Relaxed point defects in Cu2GeTeS2 (Imm2)

Each is one defect in a periodic cell, named by the atoms that it adds and removes. Nearby atoms may have rearranged, and its site needn't be the most stable one. Unless it was free, the lattice is the bulk crystal's, which may come from another functional.

Ti in place of one Cu atom (Cu15Ge8S16Te8Ti, charge -2, atomic moments summing to 0.8 μB), relaxed in r2SCAN:
48
Lattice="7.868 0 -5.5487 -7.868 0 -5.5487 0 11.4679 0" pbc="T T T"
Te -0.025 5.511 -10.334
Ge -0.042 10.988 -10.033
S 0.046 2.21 -9.417
S 0.003 8.788 -9.364
Cu 2.019 2.223 -8.252
Cu -1.947 2.253 -8.293
Cu -1.928 9.284 -8.2
Cu 1.938 9.261 -8.222
Ge 1.375 5.783 -7.691
Ge -1.383 5.808 -7.648
Te -1.976 0.039 -6.856
S -5.738 3.737 -6.894
S 5.72 3.76 -6.9
S -5.826 7.785 -6.85
S 5.818 7.782 -6.853
Te 1.966 0.011 -6.841
Te -6.079 0.001 -6.691
Te 6.046 0.013 -6.714
S -1.962 3.805 -6.632
S 1.962 3.809 -6.631
S 2.01 7.704 -6.551
S -2.022 7.725 -6.529
Cu -0.002 3.594 -5.48
Cu -3.917 3.687 -5.465
Cu 3.909 3.703 -5.452
Cu 0.001 7.919 -5.474
Cu -4.022 7.819 -5.448
Cu 4.005 7.804 -5.447
Ge -4.009 0.008 -5.125
Ge -0.005 0.005 -5.118
Ge 3.997 0.005 -5.116
S -3.934 1.952 -3.971
S 3.966 1.955 -3.969
Te -0.005 5.747 -3.996
S 3.996 9.548 -3.95
S -3.993 9.557 -3.953
S 0.005 1.922 -3.945
Te -4.247 5.752 -3.942
Te 4.241 5.754 -3.914
S 0 9.585 -3.923
Cu -1.972 2.047 -2.797
Cu 1.993 2.027 -2.81
Cu -2.018 9.477 -2.821
Cu 2.013 9.486 -2.818
Ge -2.124 5.826 -2.437
Ge 2.11 5.816 -2.417
Ti -0.007 3.243 -0.313
Cu -0.004 7.8 -0.323

Ti in place of one Cu atom (Cu15Ge8S16Te8Ti, atomic moments summing to 0.8 μB), relaxed in r2SCAN:
48
Lattice="7.868 0 -5.5487 -7.868 0 -5.5487 0 11.4679 0" pbc="T T T"
Ge 0.015 11.307 -10.25
Te 0.003 5.781 -9.603
S 0.01 9.146 -9.465
S 0.03 2.298 -9.334
Cu -1.989 2.182 -8.256
Cu 2.047 2.165 -8.266
Cu -1.959 9.302 -8.322
Cu 1.975 9.299 -8.323
Ge -1.974 5.738 -7.809
Ge 1.981 5.734 -7.807
Te -1.958 11.458 -6.871
Te 1.989 11.457 -6.863
S -5.804 3.753 -6.848
S 5.821 3.761 -6.84
S 5.888 7.74 -6.79
S -5.872 7.751 -6.795
Te -6.006 11.463 -6.778
Te 6.038 11.453 -6.78
S -1.975 3.801 -6.674
S 1.992 3.791 -6.681
S -1.98 7.688 -6.706
S 2.004 7.69 -6.707
Cu -3.958 7.89 -5.551
Cu 0.008 7.886 -5.587
Cu -3.934 3.592 -5.508
Cu 0.008 3.623 -5.525
Cu 3.942 3.586 -5.507
Cu 3.97 7.873 -5.536
Ge 0.013 -0.001 -5.134
Ge -3.969 11.461 -5.146
Ge 4.007 11.457 -5.143
Te 3.978 5.742 -4.073
Te -3.978 5.753 -4.08
Te 0.006 5.763 -4.07
S -3.914 1.93 -3.975
S 0.016 1.942 -3.992
S 3.97 1.927 -3.972
S -3.926 9.534 -3.98
S 0.011 9.526 -3.998
S 3.951 9.53 -3.979
Cu -1.947 2.042 -2.794
Cu 1.986 2.038 -2.816
Cu -1.958 9.399 -2.812
Cu 1.977 9.417 -2.814
Ge -1.992 5.801 -2.363
Ge 1.997 5.802 -2.35
Cu 0.002 7.793 -0.173
Ti 0.012 3.601 -0.024

Ti in place of one Cu atom (Cu15Ge8S16Te8Ti, charge +2, atomic moments summing to 0.8 μB), loosely relaxed in r2SCAN:
48
Lattice="7.868 0 -5.5487 -7.868 0 -5.5487 0 11.4679 0" pbc="T T T"
Cu 0 7.755 -11.052
Ge 0.003 11.291 -10.543
Te -0.012 5.536 -9.7
S 0.014 1.866 -9.471
S 0.001 9.367 -9.44
Cu -1.984 2.102 -8.288
Cu 1.999 2.092 -8.288
Cu -1.99 9.31 -8.311
Cu 1.996 9.308 -8.315
Ge -1.956 5.706 -7.88
Ge 1.936 5.705 -7.882
Te -5.93 0.048 -6.758
Te 5.928 0.043 -6.756
S 1.939 3.76 -6.753
S -5.749 3.854 -6.765
S 5.738 3.858 -6.755
S -1.937 7.655 -6.753
S 1.942 7.656 -6.753
Te -1.963 11.446 -6.818
Te 1.964 11.44 -6.812
S -1.957 3.763 -6.746
S -5.901 7.787 -6.709
S 5.91 7.78 -6.719
Cu -0.007 3.633 -5.556
Cu -3.906 7.914 -5.585
Cu 3.918 7.906 -5.597
Cu -3.835 3.638 -5.453
Cu 3.803 3.638 -5.452
Cu 0 7.853 -5.525
Ge 0 11.457 -5.069
Ge -3.901 0.035 -5.044
Ge 3.906 0.027 -5.04
Te -3.949 5.803 -4.06
Te 3.926 5.802 -4.06
S 0.005 1.989 -3.967
Te -0.009 5.742 -4.041
S -3.925 9.535 -3.964
S 3.93 9.526 -3.965
S -3.892 1.981 -3.91
S 3.908 1.978 -3.912
S 0 9.516 -3.949
Cu -1.965 9.399 -2.78
Cu 1.966 9.405 -2.778
Cu -1.896 2.172 -2.719
Cu 1.909 2.176 -2.729
Ge -1.985 5.876 -2.327
Ge 1.967 5.884 -2.32
Ti -0.006 2.958 -0.542
